Computed properties of Ca2PtO4 (Imma)

The starting structure is a guess, made by putting other elements into another crystal's structure, and relaxing or resizing it with learned potentials.

How was it computed?
We optimised the atoms and lattice with plane-wave r2SCAN in our DFT code, keeping the symmetry. We then ran the hybrid HSE06 (our DFT code) on the result.

Computing times, on virtual CPUs of a shared AMD EPYC server
Method | k-points | One run
r2SCAN (our DFT code) | 6×6×6 | 2.2 min on 1 CPU
r2SCAN+rVV10 (our DFT code) | 6×6×6 | 65 s on 1 CPU
MVS (VASP) | 6×6×6 | not given
HSE06 (our DFT code) | 3×3×3 | 81 s on 1 CPU
HSE12 (our DFT code) | 3×3×3 | 92 s on 1 CPU
One run is the wall time to compute the 14-atom cell from scratch, at fixed geometry with those k-points, plus any analysis of its bands, orbitals and charges, which differs between methods.

Spin-orbit coupling is left out of the properties listed below, though the crystal holds Pt. For the thermal conductivity, force constants were fitted to randomly displaced supercells, with k-meshes of their own, for the phonons' Boltzmann equation with three-phonon, four-phonon and isotope scattering. The crystal is perfect, ordered and at its 0 K volume, and conduction and scattering by electrons are left out. With r2SCAN or PBEsol, half of about 90 measured crystals came within a fifth and nine in ten within a factor of 2, not counting the softest and most anharmonic, for which no value is given.

What does the calculation predict?
Property | r2SCAN | HSE06
Band gap (eV) | 1.39 | 2.72
Formation energy (eV/atom) | −2.119 | n/a
Volume per atom (Å³) | 14.08 | n/a
Mean lattice thermal conductivity at 300 K (W/(m K)) | 13.6 | n/a

In r2SCAN the gap is indirect; the valence edge is mainly O p and Pt d; the conduction edge is mainly Pt d and O p.

What is known of its stability?
At 0 K, r2SCAN finds no imaginary vibration at the zone centre, though the machine-learned potential PET-MAD-S 1.6 finds almost no stiffness against one strain.

Where are the atoms?
The crystal is orthorhombic (Imma). Its primitive cell in fractional coordinates:
a, b, c = 6.553, 6.553, 6.553 Å; α, β, γ = 121.53°, 119.7°, 88.94°
O 0.804 0.2529 0.5511
O 0.196 0.7471 0.4489
O 0.2018 0.2529 0.9489
O 0.7982 0.7471 0.0511
O 0.7825 0.2724 0.99
O 0.2175 0.7276 0.01
O 0.7825 0.7925 0.51
O 0.2175 0.2075 0.49
Ca 0.5 0 0.5
Ca 0 0 0
Ca 0.3604 0.6104 0.75
Ca 0.6396 0.3896 0.25
Pt 0 0.5 0
Pt 0 0 0.5